Relaxed structures: Cmce Ba5Sb4(001) on P42/mnm GeO2(100)

1 cell of Ba5Sb4(001) on 6 of GeO2(100), with [010] along [010]; the film is strained by −2.9% and −3.1% in the plane and +2.1% along its normal. The learned potential PET-MAD placed the film on the substrate, for up to three pairs of terminations. DFT then relaxed up to 6 Å on each side of the interface, with the rest of the substrate held and the rest of the film rigid, and the same atoms of each slab alone.

The interface (25 Ba, 48 Ge, 96 O and 20 Sb atoms), relaxed in r2SCAN+rVV10:
189
Lattice="0 8.7991 0 -8.6258 -4.3996 0 0 0 56" pbc="T T F"
O -5.751 -2.797 7.311
O -5.751 1.603 7.311
O -2.876 1.603 7.311
O -0.001 1.603 7.311
O -2.876 6.002 7.311
O -0.001 6.002 7.311
Ge -7.189 -2.275 8.283
Ge -7.189 2.125 8.283
Ge -4.314 2.125 8.283
Ge -1.438 2.125 8.283
Ge -4.314 6.524 8.283
Ge -1.438 6.524 8.283
O -5.75 -1.196 9.054
O -2.875 -1.196 9.054
O -5.75 3.203 9.054
O -2.875 3.203 9.054
O 0 3.203 9.054
O 0 7.603 9.054
O -7.188 -3.476 9.668
O -7.188 0.923 9.668
O -4.313 0.923 9.668
O -1.438 0.923 9.668
O -4.313 5.323 9.668
O -1.438 5.323 9.668
Ge -5.75 0.002 10.482
Ge -2.875 0.002 10.482
Ge 0 0.002 10.482
Ge -5.75 4.402 10.482
Ge -2.875 4.402 10.482
Ge 0 4.402 10.482
O -7.188 -0.855 11.326
O -4.312 -0.855 11.326
O -7.188 3.545 11.326
O -4.312 3.545 11.326
O -1.437 3.545 11.326
O -1.437 7.944 11.326
O -5.751 1.345 11.834
O -2.875 1.345 11.834
O 0 1.345 11.834
O -5.751 5.744 11.834
O -2.875 5.744 11.834
O 0 5.744 11.834
Ge -7.188 -2.2 12.685
Ge -4.313 -2.2 12.685
Ge -7.188 2.2 12.685
Ge -4.313 2.2 12.685
Ge -1.438 2.2 12.685
Ge -1.438 6.599 12.685
O -5.751 -1.344 13.54
O -2.875 -1.344 13.54
O -5.751 3.055 13.54
O -2.875 3.055 13.54
O 0 3.055 13.54
O 0 7.455 13.54
O -7.188 -3.544 14.029
O -7.188 0.856 14.029
O -4.313 0.856 14.029
O -1.438 0.856 14.029
O -4.313 5.255 14.029
O -1.438 5.255 14.029
Ge -5.751 0 14.884
Ge -2.875 0 14.884
Ge 0 0 14.884
Ge -5.751 4.4 14.884
Ge -2.875 4.4 14.884
Ge 0 4.4 14.884
O -7.188 -0.856 15.74
O -4.313 -0.856 15.74
O -7.188 3.544 15.74
O -4.313 3.544 15.74
O -1.438 3.544 15.74
O -1.438 7.943 15.74
O -5.751 1.344 16.229
O -2.875 1.344 16.229
O 0 1.344 16.229
O -5.751 5.744 16.229
O -2.875 5.744 16.229
O 0 5.744 16.229
Ge -7.188 -2.2 17.084
Ge -4.313 -2.2 17.084
Ge -7.188 2.2 17.084
Ge -4.313 2.2 17.084
Ge -1.438 2.2 17.084
Ge -1.438 6.599 17.084
O -5.751 -1.344 17.94
O -2.875 -1.344 17.94
O -5.751 3.055 17.94
O -2.875 3.055 17.94
O 0 3.055 17.94
O 0 7.455 17.94
O -7.188 -3.544 18.428
O -7.188 0.856 18.428
O -4.313 0.856 18.428
O -1.438 0.856 18.428
O -4.313 5.255 18.428
O -1.438 5.255 18.428
Ge -5.751 0 19.284
Ge -2.875 0 19.284
Ge 0 0 19.284
Ge -5.751 4.4 19.284
Ge -2.875 4.4 19.284
Ge 0 4.4 19.284
O -7.194 -0.855 20.144
O -4.312 -0.856 20.135
O -7.182 3.54 20.142
O -1.438 3.541 20.147
O -1.439 7.943 20.137
O -4.312 3.542 20.15
O -8.623 1.341 20.644
O -5.758 5.74 20.646
O -2.876 5.744 20.641
O -5.751 1.331 20.669
O -2.881 1.336 20.669
O -0.01 1.332 20.669
Ge -7.194 -2.197 21.483
Ge -4.312 -2.192 21.472
Ge -7.189 2.203 21.484
Ge -4.318 2.205 21.502
Ge -1.443 2.206 21.5
Ge -1.441 6.606 21.475
O -5.757 -1.283 22.288
O -2.877 -1.279 22.33
O -8.622 3.119 22.292
O -2.88 3.112 22.343
O -5.753 3.115 22.358
O -0.009 3.114 22.355
O -7.179 -3.401 22.935
O -7.2 1.004 22.938
O -4.322 5.404 22.906
O -1.439 5.401 22.912
O -4.317 0.998 22.96
O -1.434 1 22.956
Ge -5.756 -0.05 23.616
Ge -2.882 4.39 23.637
Ge 0 8.752 23.619
Ge -2.875 -0.091 23.747
Ge -5.749 4.343 23.725
Ge -0.005 4.341 23.722
O -4.37 -0.692 24.66
O -1.383 -0.697 24.66
O -7.154 -0.608 24.691
O -7.228 3.794 24.69
O -4.274 3.905 24.757
O -1.485 3.908 24.75
Ba -5.725 -1.085 27.025
Ba -0.034 7.724 27.026
Ba -2.874 4.229 27.303
Sb -2.877 0.933 27.811
Sb -8.302 0.354 28.603
Sb -6.074 4.741 28.618
Sb -2.87 -1.04 29.76
Ba -5.392 1.715 30.215
Ba -0.353 1.724 30.219
Ba -5.276 5.93 31.684
Ba -0.46 5.928 31.684
Sb -2.881 3.437 32.213
Sb -6.317 0.017 33.274
Ba -2.868 0.022 33.272
Sb -8.046 4.424 33.267
Sb -2.853 5.408 34.328
Ba -5.38 2.926 34.841
Ba -0.343 2.913 34.851
Ba -5.379 -1.477 36.345
Ba -0.345 7.313 36.34
Sb -2.856 1.006 36.862
Sb -8.044 0.025 37.929
Sb -6.312 4.414 37.915
Ba -2.865 4.419 37.917
Sb -2.877 -0.962 38.975
Ba -5.388 1.53 39.504
Ba -0.35 1.517 39.492
Ba -5.386 5.931 40.99
Ba -0.357 5.921 41
Sb -2.881 3.437 41.514
Sb -6.317 0.017 42.575
Ba -2.868 0.022 42.573
Sb -8.046 4.424 42.567
Sb -2.853 5.408 43.629
Ba -5.351 2.902 44.117
Ba -0.382 2.898 44.123
Ba -5.373 -1.571 45.6
Ba -0.356 7.231 45.597
Sb -2.863 1.072 46.074
Sb -8.122 -0.16 47.247
Sb -6.235 4.238 47.241
Ba -2.865 4.525 47.255
Sb -2.861 -0.906 48.159
Ba -5.529 1.287 48.618
Ba -0.202 1.286 48.622

The strained slab of Cmce Ba5Sb4(001) alone (25 Ba and 20 Sb atoms), relaxed in r2SCAN+rVV10:
45
Lattice="0 8.7991 0 -8.6258 -4.3996 0 0 0 34.56" pbc="T T F"
Ba -5.538 -1.209 6.601
Ba -0.212 7.591 6.601
Sb -2.876 0.974 7.086
Ba -2.872 4.367 7.888
Sb -8.131 0.238 7.962
Sb -6.241 4.634 7.961
Sb -2.871 -1.017 9.132
Ba -5.382 1.642 9.596
Ba -0.365 1.643 9.599
Ba -5.352 5.962 11.079
Ba -0.389 5.959 11.081
Sb -2.883 3.462 11.57
Sb -6.319 0.042 12.632
Ba -2.87 0.047 12.63
Sb -8.048 4.449 12.624
Sb -2.854 5.432 13.685
Ba -0.344 2.938 14.208
Ba -5.382 2.951 14.199
Ba -5.38 -1.453 15.702
Ba -0.347 7.337 15.698
Sb -2.857 1.031 16.219
Sb -8.045 0.05 17.286
Sb -6.314 4.439 17.272
Ba -2.866 4.443 17.275
Sb -2.878 -0.938 18.333
Ba -0.351 1.542 18.85
Ba -5.39 1.554 18.861
Ba -5.387 5.955 20.347
Ba -0.359 5.945 20.357
Sb -2.883 3.462 20.871
Sb -6.319 0.042 21.933
Ba -2.87 0.047 21.931
Sb -8.048 4.449 21.925
Sb -2.854 5.432 22.986
Ba -5.353 2.927 23.474
Ba -0.383 2.923 23.481
Ba -5.374 -1.546 24.958
Ba -0.357 7.256 24.954
Sb -2.865 1.096 25.432
Sb -8.123 -0.136 26.605
Sb -6.237 4.263 26.599
Ba -2.866 4.55 26.612
Sb -2.862 -0.881 27.517
Ba -5.531 1.312 27.975
Ba -0.204 1.31 27.98
